Relaxed surfaces of SiSb (C2/m)

Miller indices refer to the conventional cell with roughly a = 16.9 Å, b = 4.0 Å, c = 10.1 Å, beta = 103.5°. A slab's termination, or an adsorbate's site, needn't be the most stable one. Unless it was free, the lattice is the bulk crystal's, which may come from another functional.

A (20-1) slab (12 Sb and 12 Si atoms), relaxed in r2SCAN+D4:
24
Lattice="4.002 0 0 2.001 11.4376 0 0 0 26.6484" pbc="T T F"
Sb 4.002 5.194 7.135
Sb 2.001 1.563 7.706
Sb 2.001 8.853 7.733
Si 2.001 4.071 8.356
Si 4.002 7.384 8.532
Si 4.002 1.119 9.321
Si 2.001 10.297 9.917
Si 2.001 4.044 10.684
Si 4.002 7.337 10.859
Sb 4.002 2.586 11.49
Sb 4.002 9.837 11.528
Sb 2.001 6.224 12.084
Sb 2.001 0.927 14.565
Sb 2.001 8.751 15.121
Sb 4.002 4.565 15.158
Si 2.001 11.251 15.789
Si 2.001 3.107 15.965
Si 4.002 8.291 16.732
Si 4.002 6.032 17.327
Si 2.001 11.204 18.117
Si 2.001 3.08 18.293
Sb 2.001 5.588 18.942
Sb 4.002 9.735 18.915
Sb 4.002 1.956 19.513
